Relaxed crystal structures

Ta3C2S (R3m), relaxed in r2SCAN:
{"group": "R3m", "cell": {"a": 3.174, "c": 25.842}, "sites": [["Ta", "3a", 0, 0, 0], ["Ta", "3a", 0, 0, 0.1379], ["Ta", "3a", 0, 0, 0.5648], ["S", "3a", 0, 0, 0.3999], ["C", "3a", 0, 0, 0.8505], ["C", "3a", 0, 0, 0.2836]]}

Ta3C2P (R3m), relaxed in r2SCAN:
{"group": "R3m", "cell": {"a": 3.194, "c": 25.591}, "sites": [["Ta", "3a", 0, 0, 0], ["Ta", "3a", 0, 0, 0.1351], ["Ta", "3a", 0, 0, 0.5651], ["P", "3a", 0, 0, 0.4001], ["C", "3a", 0, 0, 0.8499], ["C", "3a", 0, 0, 0.2826]]}

Ta3C2H (R3m), relaxed in r2SCAN:
{"group": "R3m", "cell": {"a": 3.128, "c": 23.248}, "sites": [["Ta", "3a", 0, 0, 0], ["Ta", "3a", 0, 0, 0.225], ["Ta", "3a", 0, 0, 0.7768], ["C", "3a", 0, 0, 0.39], ["C", "3a", 0, 0, 0.6107], ["H", "3a", 0, 0, 0.1436]]}

Ta4C3S2 (R3m), relaxed in r2SCAN:
{"group": "R3m", "cell": {"a": 3.203, "c": 42.318}, "sites": [["Ta", "3a", 0, 0, 0], ["Ta", "3a", 0, 0, 0.3918], ["Ta", "3a", 0, 0, 0.7881], ["Ta", "3a", 0, 0, 0.1789], ["C", "3a", 0, 0, 0.6968], ["C", "3a", 0, 0, 0.0896], ["C", "3a", 0, 0, 0.4836], ["S", "3a", 0, 0, 0.628], ["S", "3a", 0, 0, 0.8841]]}

Ta4C3S2 (P3m1), relaxed in r2SCAN:
{"group": "P3m1", "cell": {"a": 3.205, "c": 28.238}, "sites": [["Ta", "1a", 0, 0, 0], ["Ta", "1b", "1/3", "2/3", 0.0877], ["Ta", "1c", "2/3", "1/3", 0.181], ["Ta", "1a", 0, 0, 0.2698], ["Ta", "1b", "1/3", "2/3", 0.3602], ["Ta", "1c", "2/3", "1/3", 0.4522], ["Ta", "1a", 0, 0, 0.5388], ["Ta", "1c", "2/3", "1/3", 0.7687], ["C", "1c", "2/3", "1/3", 0.0451], ["C", "1a", 0, 0, 0.1345], ["C", "1b", "1/3", "2/3", 0.2248], ["C", "1c", "2/3", "1/3", 0.3156], ["C", "1a", 0, 0, 0.4052], ["C", "1b", "1/3", "2/3", 0.496], ["S", "1c", "2/3", "1/3", 0.9421], ["S", "1c", "2/3", "1/3", 0.5965], ["S", "1b", "1/3", "2/3", 0.7121], ["S", "1b", "1/3", "2/3", 0.8251]]}

Ta4C3SCl (P3m1), relaxed in r2SCAN:
{"group": "P3m1", "cell": {"a": 3.191, "c": 28.404}, "sites": [["Ta", "1a", 0, 0, 0], ["Ta", "1b", "1/3", "2/3", 0.0897], ["Ta", "1c", "2/3", "1/3", 0.1787], ["Ta", "1a", 0, 0, 0.2696], ["Ta", "1b", "1/3", "2/3", 0.3578], ["Ta", "1c", "2/3", "1/3", 0.4507], ["Ta", "1a", 0, 0, 0.5342], ["Ta", "1c", "2/3", "1/3", 0.7677], ["C", "1c", "2/3", "1/3", 0.0426], ["C", "1a", 0, 0, 0.1334], ["C", "1b", "1/3", "2/3", 0.2238], ["C", "1c", "2/3", "1/3", 0.3141], ["C", "1a", 0, 0, 0.404], ["C", "1b", "1/3", "2/3", 0.4946], ["Cl", "1c", "2/3", "1/3", 0.9371], ["Cl", "1c", "2/3", "1/3", 0.5985], ["S", "1b", "1/3", "2/3", 0.7115], ["S", "1b", "1/3", "2/3", 0.8239]]}

Ta3AlC2 (R3m), relaxed in r2SCAN:
{"group": "R3m", "cell": {"a": 3.083, "c": 28.913}, "sites": [["Ta", "3a", 0, 0, 0], ["Ta", "3a", 0, 0, 0.1547], ["Ta", "3a", 0, 0, 0.5773], ["Al", "3a", 0, 0, 0.4114], ["C", "3a", 0, 0, 0.8653], ["C", "3a", 0, 0, 0.2892]]}

Ta4C3SCl (R3m), relaxed in r2SCAN:
{"group": "R3m", "cell": {"a": 3.188, "c": 43.001}, "sites": [["Ta", "3a", 0, 0, 0], ["Ta", "3a", 0, 0, 0.3917], ["Ta", "3a", 0, 0, 0.7856], ["Ta", "3a", 0, 0, 0.1755], ["C", "3a", 0, 0, 0.6945], ["C", "3a", 0, 0, 0.0875], ["C", "3a", 0, 0, 0.4809], ["Cl", "3a", 0, 0, 0.6244], ["S", "3a", 0, 0, 0.8805]]}

Ta4C3SCl (P3m1), relaxed in r2SCAN:
{"group": "P3m1", "cell": {"a": 3.17, "c": 14.475}, "sites": [["Ta", "1a", 0, 0, 0], ["Ta", "1b", "1/3", "2/3", 0.1726], ["Ta", "1c", "2/3", "1/3", 0.3547], ["Ta", "1a", 0, 0, 0.5271], ["C", "1c", "2/3", "1/3", 0.0828], ["C", "1a", 0, 0, 0.2621], ["C", "1b", "1/3", "2/3", 0.4385], ["Cl", "1c", "2/3", "1/3", 0.8739], ["S", "1b", "1/3", "2/3", 0.6413]]}

Ta4C3SCl (R3m), relaxed in PBEsol:
{"group": "R3m", "cell": {"a": 3.164, "c": 42.633}, "sites": [["Ta", "3a", 0, 0, 0], ["Ta", "3a", 0, 0, 0.3919], ["Ta", "3a", 0, 0, 0.786], ["Ta", "3a", 0, 0, 0.1765], ["C", "3a", 0, 0, 0.6946], ["C", "3a", 0, 0, 0.088], ["C", "3a", 0, 0, 0.4816], ["Cl", "3a", 0, 0, 0.6244], ["S", "3a", 0, 0, 0.882]]}

Ta5C4SCl (P3m1), relaxed in PBEsol:
{"group": "P3m1", "cell": {"a": 3.156, "c": 16.822}, "sites": [["Ta", "1a", 0, 0, 0], ["Ta", "1b", "1/3", "2/3", 0.1511], ["Ta", "1c", "2/3", "1/3", 0.3011], ["Ta", "1a", 0, 0, 0.4559], ["Ta", "1b", "1/3", "2/3", 0.6016], ["C", "1c", "2/3", "1/3", 0.0717], ["C", "1a", 0, 0, 0.2249], ["C", "1b", "1/3", "2/3", 0.3774], ["C", "1c", "2/3", "1/3", 0.5295], ["S", "1a", 0, 0, 0.6998], ["Cl", "1c", "2/3", "1/3", 0.8942]]}
